Relaxed point defects in Bi14Mo5O36 (C2)

Each is one defect in a periodic cell, named by the atoms that it adds and removes. Nearby atoms may have rearranged, and its site needn't be the most stable one. Unless it was free, the lattice is the bulk crystal's, which may come from another functional.

One interstitial B atom (BBi28Mo10O72, charge +2, atomic moments summing to 0.9 μB), loosely relaxed in r2SCAN:
111
Lattice="1.4571 -5.6649 -8.5403 -1.4571 -5.6649 8.5403 -17.2408 -2.8325 -0.0618" pbc="T T T"
O -5.351 -6.979 -8.24
O -13.691 -7.657 -7.785
O -0.369 -6.436 -6.79
O -3.433 -7.895 -6.206
Bi -15.452 -8.575 -5.862
O -6.052 -6.221 -5.288
O -8.593 -7.538 -5.11
O -10.915 -7.269 -4.983
O -13.817 -10.005 -4.886
O -13.763 -7.13 -4.873
Bi -3.764 -5.76 -4.781
B -9.748 -7.75 -4.403
O -16.499 -7.218 -4.377
Bi -6.487 -8.212 -4.317
O 0.73 -7.242 -4.316
O -2.003 -7.032 -3.872
Bi -9.082 -5.047 -3.923
Bi -12.373 -8.657 -3.822
O -1.954 -4.171 -3.751
Bi -14.961 -11.44 -3.429
Bi -14.942 -5.75 -3.394
O -4.573 -9.991 -3.305
O -9.852 -8.534 -3.285
O -4.669 -4.339 -3.291
O -4.705 -7.087 -3.241
Bi -0.507 -5.659 -2.829
O -7.367 -6.988 -2.721
O -7.418 -9.773 -2.645
O -7.466 -4.196 -2.609
Bi -3.191 -8.58 -2.274
O -12.435 -5.005 -2.327
Bi -3.196 -2.924 -2.322
O -12.591 -10.609 -2.248
Bi -5.837 -5.531 -1.874
O -13.621 -7.671 -1.777
O -10.098 -6.364 -1.574
O -15.486 -3.858 -1.608
Bi -8.633 -2.541 -1.613
O -15.608 -9.612 -1.54
Bi -8.56 -8.342 -1.514
O -16.583 -6.643 -1.498
O -16.487 -12.358 -1.445
O -2.323 -5.005 -1.06
O -2.182 -10.554 -1.049
Mo -11.528 -11.154 -0.909
Mo -11.437 -5.423 -0.921
O -5.064 -9.215 -0.781
O -1.229 -1.858 -0.756
O -1.085 -7.511 -0.727
O -5.076 -3.361 -0.685
Mo -14.457 -8.661 -0.574
Mo -14.41 -2.894 -0.586
O -10.487 -9.822 -0.352
O -10.475 -4.017 -0.278
Mo -17.131 -11.414 -0.072
Mo -0.039 -2.941 -0.036
O -4.079 -0.984 -0.001
O -4.027 -6.969 0.052
O -13.152 -3.937 0.212
O -13.242 -9.668 0.277
O -6.942 -7.446 0.416
O -12.075 -6.415 0.398
O -12.07 -12.088 0.504
Mo -2.795 -11.232 0.509
Mo -2.811 -5.746 0.519
O -15.177 -7.651 0.7
Mo -5.74 -2.643 0.813
Mo -5.481 -8.491 0.885
O -16.142 -4.839 0.916
O -15.957 -10.538 0.996
O -0.756 -9.632 1.125
O -0.874 -4.027 1.094
O -6.944 -3.854 1.309
O -3.642 -9.971 1.417
Bi -8.431 -5.708 1.423
O -3.753 -4.608 1.441
Bi -8.337 -11.101 1.529
O -6.548 -9.926 1.533
Bi -11.387 -3.053 1.645
O -1.768 -6.534 1.762
Bi -11.307 -8.526 1.859
Bi -14.132 -5.767 2.19
Bi -14.079 -11.337 2.279
O -4.906 -7.835 2.485
O -9.856 -4.436 2.532
Bi -16.872 -8.593 2.716
O -9.739 -7.112 2.698
O -9.669 -9.852 2.826
O -12.548 -4.314 3.112
O -12.506 -9.89 3.222
O -12.479 -7.106 3.218
O -7.337 -6.035 3.17
Bi -2.379 -8.466 3.313
Bi -2.405 -2.797 3.3
O -15.243 -7.1 3.627
O -15.195 -9.976 3.698
Bi -5.078 -5.753 3.742
Bi -7.81 -8.013 4.049
O -17.946 -7.226 4.149
Bi -10.828 -5.683 4.063
O -17.909 -10.073 4.185
Bi -13.58 -8.56 4.657
O -3.404 -7.035 4.744
O -3.332 -4.144 4.826
O -6.108 -7.097 5.217
O -11.3 -8.811 5.32
O -8.971 -6.966 5.543
Bi -1.925 -5.636 5.755
Bi -7.293 -5.427 6.626
O -15.021 -7.507 6.839
O -11.806 -6.546 6.816
